Crystal record: CdScAlSe2Te2 (C2)

CdScAlSe2Te2 was modelled from HgGa2Se2Te2 (C2; itself a constructed crystal) by replacing 50% of the Ga by Al in an ordered pattern, then replacing Ga by Sc, then replacing Hg by Cd.

Method
We optimised the atoms and lattice with plane-wave r2SCAN in VASP, keeping the symmetry. We then ran G0W0@HSE06 (VASP) on the result. For comparison we relaxed it with PBEsol (VASP).

Computing times, on virtual CPUs of a shared Intel Xeon server
Method | k-points | One run
r2SCAN (VASP) | 7×7×8 | not given
r2SCAN (GPAW) | 7×7×8 | 16 min on 8 CPUs
PBEsol (VASP) | 7×7×8 | not given
TASK (GPAW) | 7×7×8 | 7.1 min on 8 CPUs
HSE06 (VASP) | 6×6×8 | not given
PBE0-1/3 (VASP) | 3×3×3 | not given
G0W0@HSE06 (VASP) | 2×2×3 | not given
evGW@r2SCAN (VASP) | 2×2×3 | not given
One run is the wall time to compute the 7-atom cell from scratch, at fixed geometry with those k-points, plus any analysis of its bands, orbitals and charges, which differs between methods. HSE06 (VASP) takes its exact exchange from every second k-point along each axis. Semilocal runs correct the energies, forces and stresses of PBE0-1/3 (VASP) for a coarse k-mesh, and a single run's time leaves them out.

The G0W0@HSE06 k-mesh misses a band edge, which was reached by a step of 0.11 eV along the r2SCAN bands. Spin-orbit coupling is left out of the properties listed below, though the crystal holds Te.

Structure
The crystal is monoclinic (C2). Its primitive cell in extended XYZ format, in Å:
7
Lattice="4.1865 -6.0344 -0.0039 4.1865 6.0344 -0.0039 -4.1379 0 4.3701" pbc="T T T"
Al 4.187 -0.132 -0.004
Sc 2.118 -2.873 2.181
Se 6.112 -1.574 0.046
Se -1.877 -1.574 4.317
Te 4.052 1.521 2.029
Te 0.183 1.521 2.333
Cd 4.187 5.971 -0.004

Properties
Property | r2SCAN | G0W0@HSE06 | PBEsol
Band gap (eV) | 1.44 | 2.50 | 1.03
Formation energy (eV/atom) | −0.959 | n/a | −0.734
Volume per atom (Å³) | 31.52 | n/a | 30.05
Harmonic-mean electron mass (m_e) | 0.526 | n/a | n/a
Harmonic-mean hole mass (m_e) | 0.92 | n/a | n/a

In r2SCAN the gap is indirect; the valence edge is mainly Te p; the conduction edge is mainly Sc d. evGW@r2SCAN tends to overestimate gaps. The self-consistent evGW@r2SCAN in the program VASP gives a band gap of 2.80 eV.

Stability
At 0 K, the machine-learned potential PET-MAD-S 1.6 finds no imaginary vibration in a supercell of 56 atoms.